Relaxed structures: Ba3As2S8

In Ba3As2S8, a fraction x of the As atoms was replaced by Bi. Every composition used one cell of 13 atoms with 2 of these sites, and the atoms and the lattice relaxed.

Ba3As2S8 (P-3m1), unstable to distortion according to a learned potential, relaxed in HSE06 (VASP):
{"group": "P-3m1", "cell": {"a": 6.785, "c": 8.819}, "sites": [["As", "2d", "1/3", "2/3", 0.788], ["Ba", "1a", 0, 0, 0], ["Ba", "2d", "1/3", "2/3", 0.3742], ["S", "2d", "1/3", "2/3", 0.0288], ["S", "6i", 0.1652, 0.3305, 0.6907]]}

Ba3As2S8 (P-3m1), unstable to distortion according to a learned potential, relaxed in PBEsol+D3(BJ) (GPAW):
{"group": "P-3m1", "cell": {"a": 6.555, "c": 8.633}, "sites": [["As", "2d", "1/3", "2/3", 0.7876], ["Ba", "1a", 0, 0, 0], ["Ba", "2d", "1/3", "2/3", 0.3789], ["S", "2d", "1/3", "2/3", 0.0353], ["S", "6i", 0.1588, 0.3175, 0.6865]]}

Ba3As2S8 (P-3m1), unstable to distortion according to a learned potential, relaxed in LAK (VASP):
{"group": "P-3m1", "cell": {"a": 6.858, "c": 8.911}, "sites": [["As", "2d", "1/3", "2/3", 0.7879], ["Ba", "1a", 0, 0, 0], ["Ba", "2d", "1/3", "2/3", 0.3732], ["S", "2d", "1/3", "2/3", 0.0278], ["S", "6i", 0.1657, 0.3315, 0.6913]]}

Ba3As2S8 (P-3m1), unstable to distortion according to a learned potential, relaxed in MS1 (VASP):
{"group": "P-3m1", "cell": {"a": 6.86, "c": 8.881}, "sites": [["As", "2d", "1/3", "2/3", 0.7885], ["Ba", "1a", 0, 0, 0], ["Ba", "2d", "1/3", "2/3", 0.3742], ["S", "2d", "1/3", "2/3", 0.0293], ["S", "6i", 0.1659, 0.3318, 0.691]]}

Ba3BiAsS8 (P3m1), unstable to distortion according to a learned potential, relaxed in PBEsol (VASP):
{"group": "P3m1", "cell": {"a": 6.782, "c": 8.863}, "sites": [["As", "1c", "2/3", "1/3", 0.2088], ["Ba", "1a", 0, 0, 0.004], ["Ba", "1b", "1/3", "2/3", 0.3887], ["Ba", "1c", "2/3", "1/3", 0.6164], ["Bi", "1b", "1/3", "2/3", 0.7971], ["S", "1b", "1/3", "2/3", 0.0651], ["S", "1c", "2/3", "1/3", 0.9642], ["S", "3d", 0.1479, 0.2957, 0.6774], ["S", "3d", 0.3276, 0.1638, 0.3079]]}

Ba3BiAsS8 (P3m1), unstable to distortion according to a learned potential, relaxed in r2SCAN (VASP):
{"group": "P3m1", "cell": {"a": 6.918, "c": 8.98}, "sites": [["As", "1c", "2/3", "1/3", 0.2089], ["Ba", "1a", 0, 0, 0.0041], ["Ba", "1b", "1/3", "2/3", 0.3859], ["Ba", "1c", "2/3", "1/3", 0.6184], ["Bi", "1b", "1/3", "2/3", 0.7969], ["S", "1b", "1/3", "2/3", 0.061], ["S", "1c", "2/3", "1/3", 0.9689], ["S", "3d", 0.1518, 0.3035, 0.6799], ["S", "3d", 0.3349, 0.1675, 0.3054]]}

Ba3BiAsS8 (P3m1), unstable to distortion according to a learned potential, relaxed in PBEsol+D3(BJ) (GPAW):
{"group": "P3m1", "cell": {"a": 6.664, "c": 8.79}, "sites": [["As", "1c", "2/3", "1/3", 0.2091], ["Ba", "1a", 0, 0, 0.0034], ["Ba", "1b", "1/3", "2/3", 0.3916], ["Ba", "1c", "2/3", "1/3", 0.6151], ["Bi", "1b", "1/3", "2/3", 0.7977], ["S", "1b", "1/3", "2/3", 0.0667], ["S", "1c", "2/3", "1/3", 0.9626], ["S", "3d", 0.1459, 0.2918, 0.6754], ["S", "3d", 0.3226, 0.1613, 0.3093]]}

Ba3BiAsS8 (P3m1), unstable to distortion according to a learned potential, relaxed in LAK (VASP):
{"group": "P3m1", "cell": {"a": 7.002, "c": 9.066}, "sites": [["As", "1c", "2/3", "1/3", 0.2082], ["Ba", "1a", 0, 0, 0.005], ["Ba", "1b", "1/3", "2/3", 0.3852], ["Ba", "1c", "2/3", "1/3", 0.6195], ["Bi", "1b", "1/3", "2/3", 0.7975], ["S", "1b", "1/3", "2/3", 0.061], ["S", "1c", "2/3", "1/3", 0.9695], ["S", "3d", 0.1531, 0.3061, 0.6808], ["S", "3d", 0.3375, 0.1687, 0.3039]]}

Ba3BiAsS8 (P3m1), unstable to distortion according to a learned potential, relaxed in MS1 (VASP):
{"group": "P3m1", "cell": {"a": 6.997, "c": 9.018}, "sites": [["As", "1c", "2/3", "1/3", 0.2077], ["Ba", "1a", 0, 0, 0.0046], ["Ba", "1b", "1/3", "2/3", 0.3853], ["Ba", "1c", "2/3", "1/3", 0.6184], ["Bi", "1b", "1/3", "2/3", 0.7971], ["S", "1b", "1/3", "2/3", 0.0609], ["S", "1c", "2/3", "1/3", 0.9683], ["S", "3d", 0.1529, 0.3059, 0.6811], ["S", "3d", 0.3379, 0.1689, 0.3047]]}

Ba3Bi2S8 (P-3m1), unstable to distortion according to a learned potential, relaxed in PBEsol (VASP):
{"group": "P-3m1", "cell": {"a": 6.872, "c": 9.003}, "sites": [["Ba", "1a", 0, 0, 0], ["Ba", "2d", "1/3", "2/3", 0.3935], ["Bi", "2d", "1/3", "2/3", 0.8001], ["S", "2d", "1/3", "2/3", 0.0678], ["S", "6i", 0.1494, 0.2988, 0.6812]]}

Ba3Bi2S8 (P-3m1), unstable to distortion according to a learned potential, relaxed in r2SCAN (VASP):
{"group": "P-3m1", "cell": {"a": 7.033, "c": 9.122}, "sites": [["Ba", "1a", 0, 0, 0], ["Ba", "2d", "1/3", "2/3", 0.3904], ["Bi", "2d", "1/3", "2/3", 0.7998], ["S", "2d", "1/3", "2/3", 0.0632], ["S", "6i", 0.154, 0.308, 0.6845]]}

Ba3Bi2S8 (P-3m1), unstable to distortion according to a learned potential, relaxed in PBEsol+D3(BJ) (GPAW):
{"group": "P-3m1", "cell": {"a": 6.753, "c": 8.933}, "sites": [["Ba", "1a", 0, 0, 0], ["Ba", "2d", "1/3", "2/3", 0.3957], ["Bi", "2d", "1/3", "2/3", 0.8003], ["S", "2d", "1/3", "2/3", 0.069], ["S", "6i", 0.1476, 0.2951, 0.6794]]}

Ba3Bi2S8 (P-3m1), unstable to distortion according to a learned potential, relaxed in LAK (VASP):
{"group": "P-3m1", "cell": {"a": 7.125, "c": 9.207}, "sites": [["Ba", "1a", 0, 0, 0], ["Ba", "2d", "1/3", "2/3", 0.3898], ["Bi", "2d", "1/3", "2/3", 0.8006], ["S", "2d", "1/3", "2/3", 0.0634], ["S", "6i", 0.1553, 0.3106, 0.6857]]}

Ba3Bi2S8 (P-3m1), unstable to distortion according to a learned potential, relaxed in MS1 (VASP):
{"group": "P-3m1", "cell": {"a": 7.114, "c": 9.147}, "sites": [["Ba", "1a", 0, 0, 0], ["Ba", "2d", "1/3", "2/3", 0.3901], ["Bi", "2d", "1/3", "2/3", 0.8005], ["S", "2d", "1/3", "2/3", 0.0635], ["S", "6i", 0.1554, 0.3109, 0.6856]]}
